Relaxed structures from a DFT study of PF adsorbed on Mo(110)

They can include metastable forms and reference structures, such as a clean host or a free molecule. Learned potentials proposed many of the starting structures, and made any amorphous part.

A slab (FMo64P), relaxed in rev-vdW-DF2 with the first 32 atoms held:
66
Lattice="10.9074 0 0 -3.6358 10.2836 0 0 0 25" pbc="T T F"
Mo 0 0 6
Mo 2.727 0 6
Mo 5.454 0 6
Mo 8.181 0 6
Mo -0.909 2.571 6
Mo 1.818 2.571 6
Mo 4.545 2.571 6
Mo 7.272 2.571 6
Mo -1.818 5.142 6
Mo 0.909 5.142 6
Mo 3.636 5.142 6
Mo 6.363 5.142 6
Mo -2.727 7.713 6
Mo 0 7.713 6
Mo 2.727 7.713 6
Mo 5.454 7.713 6
Mo 0.909 1.285 8.226
Mo 3.636 1.285 8.226
Mo 6.363 1.285 8.226
Mo 9.089 1.285 8.226
Mo 0 3.856 8.226
Mo 2.727 3.856 8.226
Mo 5.454 3.856 8.226
Mo 8.181 3.856 8.226
Mo -0.909 6.427 8.226
Mo 1.818 6.427 8.226
Mo 4.545 6.427 8.226
Mo 7.272 6.427 8.226
Mo -1.818 8.998 8.226
Mo 0.909 8.998 8.226
Mo 3.636 8.998 8.226
Mo 6.363 8.998 8.226
Mo 0.027 0.038 10.415
Mo 3.609 5.104 10.415
Mo 1.818 2.571 10.46
Mo 4.551 2.56 10.465
Mo 7.272 2.571 10.459
Mo 9.992 2.582 10.464
Mo 0.897 5.144 10.464
Mo 6.354 5.144 10.476
Mo 9.069 5.156 10.476
Mo 0 7.713 10.459
Mo 2.731 7.705 10.476
Mo 5.454 7.713 10.452
Mo 8.176 7.72 10.475
Mo -0.897 10.281 10.464
Mo 1.838 10.269 10.476
Mo 4.553 10.282 10.475
Mo 0.917 1.298 12.588
Mo 3.633 1.287 12.599
Mo 6.384 1.265 12.608
Mo 9.08 1.312 12.602
Mo 2.718 3.844 12.588
Mo 5.462 3.83 12.601
Mo 0.003 3.854 12.599
Mo 8.16 3.876 12.607
Mo 4.483 6.34 12.595
Mo -0.935 6.441 12.607
Mo 1.79 6.427 12.601
Mo -1.789 8.998 12.602
Mo 0.934 8.985 12.608
Mo 6.424 9.085 12.594
Mo 7.249 6.442 12.7
Mo 3.657 8.982 12.7
P 5.453 7.714 14.251
F 5.454 7.717 15.87

A slab (FMo64P), relaxed in rev-vdW-DF2 with the first 32 atoms held:
66
Lattice="10.9074 0 0 -3.6358 10.2836 0 0 0 25" pbc="T T F"
Mo 0 0 6
Mo 2.727 0 6
Mo 5.454 0 6
Mo 8.181 0 6
Mo -0.909 2.571 6
Mo 1.818 2.571 6
Mo 4.545 2.571 6
Mo 7.272 2.571 6
Mo -1.818 5.142 6
Mo 0.909 5.142 6
Mo 3.636 5.142 6
Mo 6.363 5.142 6
Mo -2.727 7.713 6
Mo 0 7.713 6
Mo 2.727 7.713 6
Mo 5.454 7.713 6
Mo 0.909 1.285 8.226
Mo 3.636 1.285 8.226
Mo 6.363 1.285 8.226
Mo 9.089 1.285 8.226
Mo 0 3.856 8.226
Mo 2.727 3.856 8.226
Mo 5.454 3.856 8.226
Mo 8.181 3.856 8.226
Mo -0.909 6.427 8.226
Mo 1.818 6.427 8.226
Mo 4.545 6.427 8.226
Mo 7.272 6.427 8.226
Mo -1.818 8.998 8.226
Mo 0.909 8.998 8.226
Mo 3.636 8.998 8.226
Mo 6.363 8.998 8.226
Mo 0.015 0.021 10.426
Mo 3.62 5.121 10.426
Mo 1.822 2.568 10.458
Mo 4.553 2.565 10.464
Mo 7.266 2.58 10.451
Mo 9.991 2.579 10.465
Mo 0.898 5.147 10.465
Mo 6.353 5.143 10.474
Mo 9.078 5.151 10.468
Mo -0.011 7.716 10.45
Mo 2.728 7.715 10.489
Mo 5.46 7.708 10.451
Mo 8.176 7.722 10.474
Mo -0.9 10.279 10.464
Mo 1.829 10.276 10.493
Mo 4.543 10.282 10.489
Mo 0.903 1.292 12.589
Mo 3.564 1.337 12.607
Mo 6.343 1.303 12.641
Mo 9.097 1.318 12.582
Mo 5.471 3.797 12.6
Mo -0.011 3.864 12.597
Mo 2.719 3.859 12.59
Mo 8.158 3.876 12.604
Mo -0.935 6.443 12.604
Mo 1.791 6.41 12.582
Mo 4.476 6.36 12.616
Mo -1.756 9.002 12.601
Mo 0.886 9.012 12.64
Mo 6.401 9.086 12.616
Mo 7.26 6.436 12.668
Mo 3.725 8.936 12.682
F 2.408 9.865 14.128
P 5.534 7.655 14.32
